Relaxed structures from a DFT study of the (32-53) twin boundary in hcp Ru

They can include metastable forms and reference structures, such as a clean host or a free molecule. Learned potentials proposed many of the starting structures, and made any amorphous part.

One form of the boundary (Ru100), relaxed in r2SCAN:
100
Lattice="5.0477 0 0 -0.0224 10.6407 0 0 0 25.6347" pbc="T T T"
Ru 1.366 7.669 0.205
Ru 3.544 3.516 0.593
Ru 3.173 9.554 0.622
Ru 0.284 5.429 1.04
Ru 0.645 10.063 1.2
Ru 2.449 1.295 1.509
Ru 2.812 5.949 1.639
Ru 4.953 1.785 2.069
Ru 4.61 7.84 2.14
Ru 1.741 3.7 2.472
Ru 2.099 8.364 2.739
Ru 4.266 4.219 3.099
Ru 3.895 10.23 3.19
Ru 1.026 6.138 3.563
Ru 1.412 0.076 3.716
Ru 3.172 1.976 4
Ru 3.559 6.628 4.205
Ru 0.629 2.463 4.422
Ru 0.283 8.522 4.714
Ru 2.429 4.371 4.963
Ru 2.856 9.076 5.396
Ru 4.988 4.916 5.544
Ru 4.844 0.282 5.841
Ru 1.732 6.826 6.136
Ru 3.976 2.711 6.279
Ru 1.479 2.543 6.691
Ru 4.247 7.028 6.76
Ru 2.35 0.256 7.231
Ru 2.678 4.819 7.463
Ru 0.46 9.074 7.656
Ru 0.106 4.268 8.065
Ru 2.912 8.483 8.325
Ru 3.272 2.425 8.58
Ru 1.118 6.581 8.768
Ru 0.76 1.957 9.048
Ru 4.054 0.04 9.292
Ru 3.662 6.107 9.44
Ru 1.891 4.176 9.923
Ru 1.496 10.206 9.859
Ru 4.753 8.321 10.259
Ru 4.401 3.671 10.531
Ru 2.208 7.801 10.854
Ru 2.558 1.756 10.953
Ru 0.409 5.921 11.356
Ru 0.049 1.253 11.508
Ru 3.292 10.024 11.823
Ru 2.934 5.399 11.961
Ru 1.14 3.48 12.421
Ru 0.774 9.512 12.397
Ru 4.011 7.635 12.813
Ru 3.659 2.972 13.022
Ru 1.852 1.086 13.439
Ru 1.481 7.124 13.41
Ru 4.742 5.212 13.858
Ru 4.38 0.578 14.018
Ru 2.576 9.346 14.327
Ru 2.214 4.692 14.457
Ru 0.072 8.856 14.886
Ru 0.416 2.801 14.957
Ru 3.285 6.941 15.29
Ru 2.927 2.277 15.556
Ru 0.759 6.422 15.916
Ru 1.13 0.41 16.007
Ru 4 4.503 16.38
Ru 3.614 10.565 16.533
Ru 1.854 8.664 16.817
Ru 1.466 4.013 17.023
Ru 4.396 8.178 17.24
Ru 4.742 2.119 17.531
Ru 2.596 6.27 17.78
Ru 2.17 1.565 18.214
Ru 0.037 5.724 18.361
Ru 0.181 10.359 18.658
Ru 3.294 3.815 18.953
Ru 1.05 7.93 19.096
Ru 3.546 8.098 19.508
Ru 0.779 3.612 19.577
Ru 2.676 10.385 20.048
Ru 2.348 5.821 20.28
Ru 4.566 1.567 20.473
Ru 4.92 6.373 20.883
Ru 2.114 2.157 21.142
Ru 1.754 8.216 21.397
Ru 3.908 4.06 21.585
Ru 4.265 8.684 21.866
Ru 0.972 10.6 22.109
Ru 1.364 4.534 22.258
Ru 3.53 0.435 22.676
Ru 3.134 6.465 22.74
Ru 0.272 2.32 23.077
Ru 0.624 6.97 23.348
Ru 2.817 2.84 23.672
Ru 2.467 8.885 23.771
Ru 4.616 4.719 24.173
Ru 4.977 9.388 24.325
Ru 1.733 0.617 24.64
Ru 2.091 5.242 24.778
Ru 4.252 1.129 25.214
Ru 3.885 7.161 25.239
Ru 1.015 3.006 25.63

One form of the boundary (Ru198), relaxed in r2SCAN:
198
Lattice="10.0955 0 0 -0.0224 10.6407 0 0 0 25.4579" pbc="T T T"
Ru 5.9 6.962 0.219
Ru 0.852 6.939 0.256
Ru 3.022 2.803 0.583
Ru 8.073 2.813 0.574
Ru 2.682 8.87 0.647
Ru 7.718 8.868 0.605
Ru 4.843 4.708 1.06
Ru 9.863 4.695 1.072
Ru 0.123 9.35 1.122
Ru 5.194 9.359 1.191
Ru 1.929 0.583 1.506
Ru 6.997 0.591 1.502
Ru 2.3 5.218 1.663
Ru 7.359 5.219 1.664
Ru 4.462 1.102 2.071
Ru 9.511 1.092 2.102
Ru 4.09 7.137 2.106
Ru 9.137 7.137 2.105
Ru 1.219 2.977 2.515
Ru 6.268 2.979 2.495
Ru 6.622 7.646 2.693
Ru 1.568 7.651 2.704
Ru 3.743 3.488 3.097
Ru 8.797 3.481 3.102
Ru 3.381 9.528 3.111
Ru 8.435 9.519 3.104
Ru 5.548 5.409 3.55
Ru 0.49 5.402 3.559
Ru 0.85 10.041 3.688
Ru 5.909 10.038 3.692
Ru 2.651 1.261 4.023
Ru 7.728 1.261 4.038
Ru 3.016 5.93 4.152
Ru 8.069 5.922 4.158
Ru 5.176 1.763 4.55
Ru 0.148 1.779 4.65
Ru 4.812 7.815 4.641
Ru 9.862 7.815 4.649
Ru 1.958 3.683 5.009
Ru 7.014 3.676 4.983
Ru 2.31 8.34 5.243
Ru 7.357 8.338 5.237
Ru 4.502 4.19 5.579
Ru 9.558 4.172 5.617
Ru 4.097 10.223 5.654
Ru 9.145 10.214 5.655
Ru 1.209 6.12 6.056
Ru 6.274 6.123 6.063
Ru 6.656 0.055 6.248
Ru 1.612 0.051 6.255
Ru 3.376 1.976 6.449
Ru 8.446 1.967 6.52
Ru 3.721 6.589 6.714
Ru 8.773 6.574 6.744
Ru 5.878 2.448 6.898
Ru 0.905 2.421 7.112
Ru 5.513 8.507 7.14
Ru 0.469 8.497 7.156
Ru 2.709 4.309 7.44
Ru 7.759 4.274 7.448
Ru 3.051 9.016 7.835
Ru 8.096 9.039 7.83
Ru 0.214 4.83 8.041
Ru 5.267 4.837 8.021
Ru 4.832 0.272 8.25
Ru 9.901 0.271 8.283
Ru 1.699 7 8.714
Ru 6.728 7.057 8.747
Ru 3.949 2.568 8.812
Ru 9.168 2.563 8.879
Ru 6.489 2.678 9.187
Ru 9.249 6.805 9.344
Ru 4.193 6.775 9.353
Ru 7.282 0.224 9.555
Ru 2.154 0.283 9.579
Ru 2.357 4.807 9.886
Ru 7.415 4.913 9.914
Ru 5.316 9.048 10.044
Ru 0.237 9.055 10.067
Ru 4.866 4.354 10.488
Ru 9.919 4.39 10.51
Ru 2.737 8.559 10.688
Ru 7.784 8.509 10.759
Ru 8.124 2.448 11.04
Ru 3.015 2.473 10.952
Ru 0.971 6.627 11.241
Ru 0.558 1.971 11.289
Ru 6.005 6.618 11.259
Ru 5.611 1.972 11.446
Ru 3.846 0.083 11.712
Ru 8.906 0.058 11.708
Ru 3.461 6.112 11.855
Ru 8.525 6.113 11.876
Ru 1.293 10.226 12.224
Ru 6.328 10.219 12.236
Ru 1.637 4.182 12.332
Ru 6.701 4.209 12.345
Ru 9.595 8.348 12.717
Ru 4.531 8.356 12.687
Ru 4.173 3.679 12.948
Ru 9.221 3.701 12.985
Ru 2.355 1.772 13.334
Ru 2.001 7.828 13.303
Ru 7.051 7.838 13.312
Ru 7.391 1.77 13.376
Ru 0.21 5.946 13.801
Ru 5.23 5.932 13.788
Ru 4.88 1.282 13.92
Ru 9.95 1.29 13.851
Ru 3.076 10.05 14.231
Ru 8.144 10.058 14.235
Ru 2.714 5.422 14.393
Ru 7.773 5.423 14.392
Ru 0.937 3.504 14.834
Ru 5.983 3.504 14.835
Ru 0.562 9.548 14.831
Ru 5.611 9.539 14.8
Ru 3.805 7.662 15.223
Ru 8.854 7.663 15.244
Ru 3.452 2.995 15.422
Ru 8.505 2.99 15.433
Ru 1.638 1.122 15.833
Ru 6.692 1.113 15.84
Ru 1.276 7.16 15.831
Ru 6.33 7.152 15.826
Ru 4.525 5.232 16.279
Ru 9.583 5.239 16.288
Ru 4.164 0.603 16.421
Ru 9.223 0.6 16.417
Ru 2.345 9.38 16.766
Ru 7.422 9.379 16.752
Ru 2.005 4.719 16.887
Ru 7.057 4.711 16.881
Ru 4.897 8.878 17.279
Ru 0.211 2.826 17.378
Ru 5.261 2.826 17.37
Ru 9.925 8.862 17.379
Ru 3.059 6.965 17.712
Ru 8.116 6.958 17.738
Ru 2.716 2.303 17.966
Ru 7.763 2.301 17.972
Ru 0.515 6.469 18.346
Ru 5.571 6.451 18.308
Ru 0.929 0.426 18.384
Ru 5.976 0.418 18.382
Ru 3.799 4.518 18.792
Ru 8.864 4.521 18.785
Ru 3.417 10.586 18.977
Ru 8.462 10.59 18.983
Ru 1.627 8.673 19.249
Ru 6.697 8.664 19.178
Ru 6.352 4.052 19.443
Ru 1.3 4.066 19.473
Ru 4.195 8.192 19.627
Ru 9.168 8.219 19.841
Ru 4.56 2.134 19.869
Ru 9.604 2.144 19.885
Ru 7.364 6.332 20.169
Ru 2.314 6.366 20.177
Ru 1.978 1.601 20.559
Ru 7.022 1.624 20.564
Ru 4.806 5.804 20.75
Ru 9.859 5.811 20.77
Ru 0.172 10.37 21.012
Ru 5.241 10.369 20.979
Ru 8.374 3.641 21.442
Ru 3.345 3.584 21.476
Ru 6.124 8.073 21.541
Ru 0.905 8.077 21.608
Ru 3.584 7.962 21.916
Ru 0.824 3.835 22.073
Ru 5.88 3.865 22.082
Ru 2.791 10.417 22.284
Ru 7.92 10.358 22.308
Ru 2.658 5.728 22.643
Ru 7.716 5.834 22.615
Ru 4.757 1.593 22.773
Ru 9.836 1.586 22.796
Ru 0.154 6.251 23.239
Ru 5.208 6.287 23.217
Ru 7.337 2.082 23.417
Ru 2.289 2.132 23.488
Ru 7.058 8.167 23.681
Ru 1.949 8.192 23.769
Ru 4.068 4.022 23.988
Ru 9.102 4.014 23.97
Ru 9.515 8.669 24.018
Ru 4.462 8.668 24.175
Ru 1.167 10.582 24.437
Ru 6.227 10.557 24.441
Ru 1.548 4.528 24.605
Ru 6.612 4.529 24.583
Ru 3.745 0.422 24.965
Ru 8.78 0.414 24.953
Ru 3.372 6.432 25.074
Ru 8.436 6.459 25.061
Ru 0.478 2.292 25.446
Ru 5.542 2.284 25.416

One form of the boundary (Ru202), relaxed in r2SCAN:
202
Lattice="10.0955 0 0 5.0254 10.6407 0 0 0 25.9102" pbc="T T T"
Ru 5.937 3.011 0.026
Ru 10.974 2.999 0.014
Ru 11.321 7.647 0.21
Ru 6.282 7.653 0.215
Ru 3.406 3.507 0.627
Ru 8.462 3.522 0.618
Ru 13.114 9.536 0.607
Ru 8.083 9.54 0.657
Ru 5.2 5.411 1.056
Ru 10.251 5.422 1.068
Ru 5.562 10.045 1.218
Ru 10.604 10.055 1.2
Ru 7.362 1.292 1.52
Ru 2.326 1.284 1.564
Ru 7.728 5.948 1.666
Ru 12.779 5.924 1.669
Ru 4.829 1.783 2.119
Ru 9.882 1.792 2.088
Ru 4.469 7.819 2.141
Ru 9.524 7.825 2.158
Ru 6.653 3.73 2.481
Ru 11.721 3.685 2.525
Ru 12.047 8.324 2.727
Ru 6.992 8.349 2.77
Ru 4.14 4.2 3.148
Ru 9.199 4.232 3.129
Ru 13.843 10.172 3.073
Ru 8.785 10.217 3.178
Ru 5.931 6.119 3.606
Ru 10.996 6.129 3.611
Ru 1.235 0.091 3.734
Ru 6.321 0.056 3.711
Ru 8.116 2.016 3.979
Ru 3.06 1.95 4.075
Ru 8.468 6.615 4.223
Ru 3.416 6.629 4.279
Ru 5.618 2.468 4.452
Ru 10.649 2.461 4.471
Ru 10.219 8.498 4.683
Ru 5.201 8.573 4.781
Ru 2.315 4.343 5.039
Ru 7.358 4.35 5.013
Ru 9.079 0.308 5.443
Ru 12.667 8.927 5.406
Ru 7.74 9.063 5.455
Ru 4.863 4.889 5.607
Ru 9.912 4.951 5.607
Ru 5.217 0.303 6.021
Ru 6.677 6.757 6.147
Ru 9.043 2.766 6.324
Ru 11.68 6.717 6.256
Ru 4.016 2.609 6.353
Ru 1.577 2.53 6.789
Ru 6.591 2.492 6.754
Ru 4.174 7.064 6.792
Ru 9.196 7.143 6.767
Ru 2.767 0.24 7.289
Ru 10.29 0.513 7.409
Ru 7.393 0.227 7.522
Ru 7.844 4.854 7.526
Ru 2.791 4.84 7.554
Ru 5.819 8.824 7.568
Ru 10.708 8.983 7.853
Ru 5.283 4.259 8.138
Ru 10.321 4.281 8.158
Ru 13.209 8.506 8.507
Ru 8.149 8.489 8.551
Ru 8.461 2.439 8.679
Ru 3.42 2.454 8.71
Ru 6.284 6.583 8.892
Ru 11.371 6.59 8.906
Ru 5.95 1.956 9.166
Ru 10.977 2.037 9.29
Ru 4.182 0.043 9.46
Ru 9.165 0.093 9.611
Ru 3.801 6.111 9.582
Ru 8.831 6.103 9.573
Ru 7.066 4.177 10.038
Ru 6.663 10.222 9.999
Ru 2.035 4.215 10.053
Ru 11.701 10.194 10.081
Ru 4.885 8.313 10.445
Ru 9.944 8.307 10.449
Ru 4.531 3.687 10.655
Ru 9.584 3.7 10.657
Ru 7.391 7.809 11.014
Ru 12.443 7.812 11.021
Ru 2.717 1.773 11.092
Ru 7.746 1.756 11.086
Ru 5.593 5.925 11.497
Ru 10.649 5.934 11.51
Ru 5.246 1.266 11.659
Ru 10.279 1.278 11.684
Ru 8.468 10.03 11.965
Ru 13.509 10.031 12.045
Ru 3.076 5.406 12.109
Ru 8.109 5.405 12.093
Ru 5.959 9.527 12.548
Ru 6.322 3.509 12.566
Ru 11.369 3.504 12.573
Ru 10.986 9.519 12.582
Ru 4.147 7.641 12.969
Ru 9.184 7.63 12.981
Ru 3.8 2.994 13.165
Ru 8.839 2.988 13.17
Ru 2.006 1.105 13.562
Ru 7.038 1.101 13.612
Ru 6.659 7.119 13.573
Ru 11.714 7.134 13.582
Ru 4.87 5.218 14.023
Ru 9.921 5.23 14.011
Ru 4.517 0.585 14.155
Ru 9.559 0.596 14.173
Ru 7.758 9.349 14.475
Ru 12.795 9.356 14.519
Ru 2.342 4.717 14.624
Ru 7.393 4.693 14.621
Ru 5.239 8.849 15.043
Ru 5.597 2.815 15.113
Ru 10.652 2.822 15.096
Ru 10.292 8.858 15.075
Ru 8.467 6.911 15.436
Ru 3.4 6.955 15.48
Ru 3.073 2.317 15.682
Ru 8.129 2.292 15.725
Ru 1.277 0.469 16.028
Ru 6.336 0.424 16.133
Ru 5.922 6.408 16.084
Ru 10.981 6.44 16.103
Ru 4.125 4.512 16.566
Ru 9.189 4.521 16.561
Ru 13.886 10.55 16.689
Ru 8.8 10.585 16.666
Ru 7.005 8.625 16.934
Ru 12.061 8.691 17.03
Ru 6.653 4.026 17.178
Ru 11.705 4.011 17.234
Ru 4.472 8.179 17.426
Ru 9.503 8.172 17.407
Ru 4.902 2.142 17.638
Ru 9.92 2.068 17.736
Ru 7.763 6.291 17.968
Ru 12.805 6.298 17.994
Ru 7.381 1.577 18.41
Ru 2.454 1.714 18.361
Ru 6.042 10.333 18.398
Ru 5.209 5.69 18.562
Ru 10.258 5.751 18.562
Ru 9.904 10.338 18.976
Ru 8.444 3.884 19.102
Ru 3.441 3.924 19.211
Ru 6.078 7.875 19.279
Ru 11.104 8.032 19.308
Ru 5.925 3.498 19.722
Ru 10.947 3.576 19.747
Ru 8.529 8.149 19.709
Ru 13.544 8.11 19.744
Ru 12.354 10.4 20.244
Ru 4.831 10.127 20.364
Ru 9.302 1.817 20.523
Ru 7.277 5.787 20.481
Ru 12.33 5.801 20.509
Ru 7.728 10.413 20.477
Ru 4.413 1.658 20.808
Ru 4.799 6.359 21.113
Ru 9.838 6.382 21.093
Ru 1.911 2.135 21.462
Ru 6.972 2.151 21.506
Ru 6.66 8.202 21.634
Ru 11.701 8.187 21.665
Ru 8.837 4.058 21.847
Ru 3.75 4.051 21.861
Ru 9.171 8.685 22.121
Ru 4.144 8.604 22.245
Ru 10.939 10.598 22.415
Ru 6.29 4.538 22.528
Ru 11.32 4.53 22.537
Ru 5.956 10.548 22.566
Ru 3.419 0.447 23.036
Ru 8.457 0.418 22.954
Ru 13.086 6.426 23.008
Ru 8.055 6.464 22.993
Ru 5.177 2.334 23.404
Ru 10.236 2.327 23.4
Ru 5.536 6.941 23.612
Ru 10.59 6.954 23.61
Ru 2.678 2.828 23.976
Ru 7.73 2.832 23.969
Ru 7.374 8.884 24.041
Ru 12.403 8.868 24.047
Ru 4.472 4.707 24.465
Ru 9.528 4.715 24.452
Ru 4.842 9.363 24.64
Ru 9.875 9.375 24.614
Ru 6.653 0.611 24.92
Ru 1.612 0.61 25
Ru 7.012 5.235 25.048
Ru 12.045 5.235 25.064
Ru 4.135 1.121 25.537
Ru 9.162 1.114 25.504
Ru 3.752 7.137 25.528
Ru 8.799 7.132 25.521

One form of the boundary (Ru90), relaxed in r2SCAN:
90
Lattice="5.0477 0 0 -0.0224 10.6407 0 0 0 23.156" pbc="T T T"
Ru 4.494 2.799 0.297
Ru 4.144 8.853 0.412
Ru 1.275 4.731 0.738
Ru 1.639 9.349 0.918
Ru 3.4 0.578 1.396
Ru 3.822 5.255 1.355
Ru 0.832 1.109 1.756
Ru 0.56 7.132 1.852
Ru 2.67 3.061 2.098
Ru 3.097 7.648 2.569
Ru 0.138 3.509 2.698
Ru 5.015 9.503 2.958
Ru 2.026 5.311 3.267
Ru 2.074 1.35 3.861
Ru 4.592 5.779 3.871
Ru 4.557 1.257 3.958
Ru 2.705 9.7 4.155
Ru 3.306 3.502 4.609
Ru 0.924 7.879 4.686
Ru 0.728 3.265 5.121
Ru 3.388 7.414 5.353
Ru 1.602 5.574 5.857
Ru 1.082 0.966 6.073
Ru 4.473 9.666 6.201
Ru 4.128 5.054 6.479
Ru 1.975 9.199 6.813
Ru 2.381 3.141 7.005
Ru 0.173 7.317 7.247
Ru 4.866 2.632 7.474
Ru 3.06 0.752 7.852
Ru 2.68 6.781 7.884
Ru 0.529 0.234 8.447
Ru 0.898 4.862 8.356
Ru 3.762 9.009 8.775
Ru 3.414 4.379 9.005
Ru 1.595 2.468 9.418
Ru 1.235 8.499 9.368
Ru 4.486 6.608 9.813
Ru 4.12 1.952 10.02
Ru 2.346 0.068 10.347
Ru 1.954 6.083 10.4
Ru 0.164 4.177 10.893
Ru 4.862 10.22 10.933
Ru 3.04 8.329 11.264
Ru 2.675 3.668 11.5
Ru 0.532 7.841 11.875
Ru 0.881 1.788 11.99
Ru 3.75 5.91 12.316
Ru 3.387 1.291 12.496
Ru 1.203 5.386 12.933
Ru 1.625 10.063 12.974
Ru 4.194 9.532 13.334
Ru 4.465 3.509 13.43
Ru 2.356 7.579 13.676
Ru 1.928 2.993 14.147
Ru 4.887 7.132 14.276
Ru 0.01 1.138 14.536
Ru 2.999 5.33 14.845
Ru 0.434 4.862 15.449
Ru 2.951 9.291 15.439
Ru 0.468 9.383 15.536
Ru 2.321 0.941 15.733
Ru 1.72 7.139 16.187
Ru 4.101 2.762 16.264
Ru 4.297 7.376 16.699
Ru 1.638 3.227 16.931
Ru 3.423 5.067 17.435
Ru 3.944 9.675 17.651
Ru 0.553 0.975 17.779
Ru 0.898 5.586 18.057
Ru 3.05 1.442 18.391
Ru 2.644 7.499 18.583
Ru 4.853 3.323 18.825
Ru 0.16 8.008 19.052
Ru 1.965 9.889 19.43
Ru 2.346 3.86 19.462
Ru 4.128 5.779 19.934
Ru 4.497 10.407 20.025
Ru 1.264 1.632 20.353
Ru 1.612 6.262 20.583
Ru 3.79 2.142 20.946
Ru 3.43 8.173 20.996
Ru 0.539 4.033 21.391
Ru 0.905 8.689 21.598
Ru 2.679 10.573 21.925
Ru 3.071 4.558 21.978
Ru 0.164 0.421 22.511
Ru 4.861 6.464 22.471
Ru 1.985 2.312 22.842
Ru 2.35 6.973 23.078

One form of the boundary (Ru96), relaxed in r2SCAN:
96
Lattice="5.0477 0 0 -0.0224 10.6407 0 0 0 24.715" pbc="T T T"
Ru 1.581 1.543 0.075
Ru 3.358 3.415 0.444
Ru 3.71 8.058 0.54
Ru 0.858 3.933 1.044
Ru 0.47 9.955 1.001
Ru 2.623 5.844 1.41
Ru 2.992 10.463 1.593
Ru 4.815 1.651 1.933
Ru 0.128 6.338 1.999
Ru 1.924 8.247 2.475
Ru 2.271 2.195 2.616
Ru 4.035 4.17 2.867
Ru 4.447 8.751 3.121
Ru 1.206 10.638 3.545
Ru 1.554 4.633 3.551
Ru 3.398 6.497 3.88
Ru 3.692 0.382 4.241
Ru 0.108 2.48 4.234
Ru 0.903 6.93 4.42
Ru 2.706 8.707 5.14
Ru 3.743 4.536 5.382
Ru 0.255 9.31 5.558
Ru 1.866 2.825 5.785
Ru 4.417 6.915 6.348
Ru 4.198 2.088 6.425
Ru 2.35 0.313 6.684
Ru 1.989 6.362 6.785
Ru 0.307 4.429 7.312
Ru 4.829 10.529 7.497
Ru 3.075 8.574 7.787
Ru 2.804 3.986 7.87
Ru 0.989 2.065 8.276
Ru 0.554 8.084 8.359
Ru 3.845 6.19 8.789
Ru 3.458 1.554 8.915
Ru 1.645 10.298 9.298
Ru 1.315 5.696 9.354
Ru 4.571 3.785 9.775
Ru 4.171 9.804 9.909
Ru 2.4 7.919 10.29
Ru 2.049 3.279 10.394
Ru 0.235 1.387 10.818
Ru 4.917 7.399 10.866
Ru 3.114 5.507 11.292
Ru 2.753 0.865 11.413
Ru 0.938 9.634 11.811
Ru 0.591 4.991 11.862
Ru 3.839 3.086 12.301
Ru 3.444 9.098 12.432
Ru 1.667 7.226 12.801
Ru 1.316 2.582 12.898
Ru 4.556 0.685 13.358
Ru 4.167 6.708 13.402
Ru 2.403 4.797 13.767
Ru 2.033 0.178 13.95
Ru 0.21 8.989 14.291
Ru 4.897 4.303 14.357
Ru 3.101 2.394 14.832
Ru 2.755 8.446 14.973
Ru 0.99 6.471 15.225
Ru 0.578 1.889 15.478
Ru 3.819 0.003 15.903
Ru 3.472 6.008 15.909
Ru 1.627 4.143 16.238
Ru 4.917 8.16 16.591
Ru 1.334 10.258 16.599
Ru 4.122 3.711 16.777
Ru 2.319 1.934 17.498
Ru 1.282 6.105 17.739
Ru 4.77 1.331 17.916
Ru 3.16 7.816 18.142
Ru 0.609 3.726 18.705
Ru 0.828 8.552 18.783
Ru 2.675 10.327 19.041
Ru 3.036 4.279 19.143
Ru 4.718 6.212 19.669
Ru 0.196 0.112 19.855
Ru 1.95 2.066 20.144
Ru 2.222 6.655 20.227
Ru 4.037 8.576 20.634
Ru 4.471 2.557 20.716
Ru 1.181 4.451 21.146
Ru 1.568 9.087 21.273
Ru 3.381 0.343 21.656
Ru 3.71 4.944 21.712
Ru 0.455 6.856 22.132
Ru 0.854 0.836 22.266
Ru 2.626 2.722 22.648
Ru 2.976 7.362 22.752
Ru 0.108 3.242 23.223
Ru 4.791 9.254 23.175
Ru 1.911 5.133 23.65
Ru 2.272 9.775 23.771
Ru 4.088 1.007 24.169
Ru 4.435 5.65 24.219
Ru 1.186 7.554 24.659

The cleaved cell (Ru100, net moment 0.2 μB), relaxed in r2SCAN:
100
Lattice="5.0477 0 0 -0.0224 10.6407 0 0 0 38.6347" pbc="T T F"
Ru 0.095 4.287 6.827
Ru 3.3 2.419 7.222
Ru 2.917 8.446 7.313
Ru 0.777 1.955 7.745
Ru 1.151 6.551 7.652
Ru 4.059 0.114 8.141
Ru 3.691 6.036 8.15
Ru 1.874 4.168 8.587
Ru 1.491 10.155 8.637
Ru 4.748 8.256 9.039
Ru 4.375 3.634 9.169
Ru 2.611 1.727 9.611
Ru 2.222 7.787 9.674
Ru 0.418 5.88 10.074
Ru 0.079 1.251 10.224
Ru 3.296 10.017 10.585
Ru 2.933 5.357 10.687
Ru 1.134 3.468 11.114
Ru 0.767 9.5 11.147
Ru 4.021 7.61 11.57
Ru 3.662 2.947 11.73
Ru 1.859 1.077 12.163
Ru 1.486 7.082 12.161
Ru 4.741 5.172 12.59
Ru 4.39 0.559 12.753
Ru 2.586 9.321 13.065
Ru 2.216 4.664 13.173
Ru 0.08 8.835 13.632
Ru 0.418 2.78 13.672
Ru 3.291 6.912 14.03
Ru 2.929 2.255 14.278
Ru 1.146 0.391 14.738
Ru 0.766 6.391 14.657
Ru 4.004 4.478 15.111
Ru 3.625 10.541 15.266
Ru 1.861 8.645 15.561
Ru 1.47 3.983 15.748
Ru 4.402 8.152 15.975
Ru 4.75 2.093 16.259
Ru 2.603 6.235 16.52
Ru 2.176 1.54 16.943
Ru 0.046 5.688 17.096
Ru 0.171 10.341 17.411
Ru 3.294 3.795 17.683
Ru 1.041 7.894 17.827
Ru 3.532 8.089 18.235
Ru 0.779 3.57 18.298
Ru 2.669 10.374 18.782
Ru 2.329 5.798 19.013
Ru 4.547 1.552 19.215
Ru 4.9 6.357 19.613
Ru 2.099 2.151 19.894
Ru 1.738 8.199 20.123
Ru 3.895 4.046 20.328
Ru 4.253 8.674 20.59
Ru 0.965 10.588 20.852
Ru 1.35 4.52 21.006
Ru 3.525 0.427 21.419
Ru 3.119 6.448 21.472
Ru 0.259 2.31 21.83
Ru 0.607 6.948 22.074
Ru 2.802 2.83 22.42
Ru 2.455 8.874 22.487
Ru 4.594 4.701 22.923
Ru 4.962 9.38 23.046
Ru 1.719 0.614 23.373
Ru 2.072 5.224 23.514
Ru 4.243 1.135 23.967
Ru 3.868 7.134 23.963
Ru 0.998 3.001 24.397
Ru 1.35 7.653 24.549
Ru 3.527 3.519 25.011
Ru 3.155 9.554 24.952
Ru 0.273 5.411 25.434
Ru 0.632 10.062 25.524
Ru 2.45 1.296 25.919
Ru 2.792 5.922 26.033
Ru 4.595 7.819 26.444
Ru 4.97 1.814 26.501
Ru 1.722 3.696 26.923
Ru 2.077 8.351 27.039
Ru 4.242 4.223 27.519
Ru 3.874 10.234 27.466
Ru 0.992 6.107 27.942
Ru 1.374 0.11 28.05
Ru 3.183 1.996 28.42
Ru 3.527 6.629 28.549
Ru 0.282 8.526 28.946
Ru 0.668 2.47 29.032
Ru 2.439 4.38 29.469
Ru 2.806 8.999 29.576
Ru 4.617 0.253 29.991
Ru 4.984 4.913 30.046
Ru 2.114 0.857 30.494
Ru 1.75 6.782 30.472
Ru 3.883 2.699 30.892
Ru 4.256 7.295 30.973
Ru 0.976 9.187 31.308
Ru 1.358 3.166 31.417
Ru 3.203 5.039 31.807

The cleaved cell (Ru100), relaxed in r2SCAN with forces of up to 0.12 eV/Å left:
100
Lattice="5.0477 0 0 -0.0224 10.6407 0 0 0 38.6347" pbc="T T F"
Ru 4.013 3.121 6.755
Ru 1.859 7.231 7.236
Ru 1.522 2.661 7.269
Ru 4.784 0.823 7.7
Ru 4.41 6.744 7.734
Ru 2.604 4.907 8.099
Ru 2.212 0.252 8.206
Ru 0.057 4.363 8.642
Ru 0.449 9.008 8.574
Ru 3.367 2.445 9.117
Ru 2.951 8.478 9.106
Ru 1.159 6.565 9.599
Ru 0.82 1.94 9.674
Ru 4.041 0.043 10.092
Ru 3.68 6.06 10.174
Ru 1.867 4.185 10.616
Ru 1.506 10.183 10.674
Ru 4.745 8.304 11.073
Ru 4.392 3.655 11.198
Ru 2.596 1.764 11.639
Ru 2.23 7.785 11.661
Ru 0.424 5.879 12.111
Ru 0.08 1.255 12.214
Ru 3.307 10.013 12.61
Ru 2.949 5.36 12.695
Ru 1.149 3.469 13.113
Ru 0.784 9.501 13.173
Ru 4.027 7.609 13.58
Ru 3.676 2.958 13.727
Ru 1.869 1.082 14.167
Ru 1.499 7.095 14.162
Ru 4.75 5.185 14.607
Ru 4.395 0.566 14.759
Ru 2.592 9.328 15.086
Ru 2.221 4.662 15.188
Ru 0.088 8.836 15.647
Ru 0.427 2.783 15.691
Ru 3.296 6.911 16.044
Ru 2.937 2.259 16.287
Ru 1.152 0.393 16.744
Ru 0.775 6.397 16.669
Ru 4.013 4.48 17.119
Ru 3.636 10.545 17.268
Ru 1.868 8.65 17.578
Ru 1.479 3.987 17.758
Ru 4.407 8.155 17.988
Ru 4.756 2.101 18.263
Ru 2.61 6.239 18.53
Ru 2.182 1.543 18.952
Ru 0.053 5.69 19.109
Ru 0.178 10.345 19.425
Ru 3.299 3.794 19.701
Ru 1.043 7.897 19.84
Ru 3.535 8.097 20.247
Ru 0.783 3.572 20.314
Ru 2.665 10.376 20.793
Ru 2.326 5.802 21.023
Ru 4.55 1.553 21.234
Ru 4.898 6.358 21.626
Ru 2.102 2.148 21.908
Ru 1.736 8.204 22.136
Ru 3.897 4.045 22.334
Ru 4.249 8.674 22.602
Ru 0.967 10.589 22.865
Ru 1.352 4.518 23.007
Ru 3.525 0.424 23.433
Ru 3.116 6.451 23.483
Ru 0.254 2.313 23.841
Ru 0.602 6.955 24.083
Ru 2.8 2.833 24.43
Ru 2.455 8.874 24.505
Ru 4.601 4.706 24.933
Ru 4.965 9.384 25.063
Ru 1.724 0.614 25.393
Ru 2.073 5.222 25.536
Ru 4.245 1.129 25.987
Ru 3.865 7.134 25.975
Ru 1 2.999 26.399
Ru 1.349 7.645 26.546
Ru 3.519 3.515 26.995
Ru 3.158 9.557 26.975
Ru 0.265 5.412 27.439
Ru 0.626 10.072 27.54
Ru 2.451 1.3 27.941
Ru 2.787 5.94 28.033
Ru 4.964 1.802 28.52
Ru 4.602 7.824 28.468
Ru 1.74 3.693 28.95
Ru 2.08 8.325 29.041
Ru 4.287 4.202 29.512
Ru 3.876 10.241 29.516
Ru 1.396 0.13 30.05
Ru 0.977 6.122 30.006
Ru 3.136 2.009 30.412
Ru 3.526 6.675 30.543
Ru 0.656 2.576 30.921
Ru 0.29 8.512 30.903
Ru 2.444 4.412 31.357
Ru 2.788 9.007 31.397
Ru 4.93 4.867 31.879
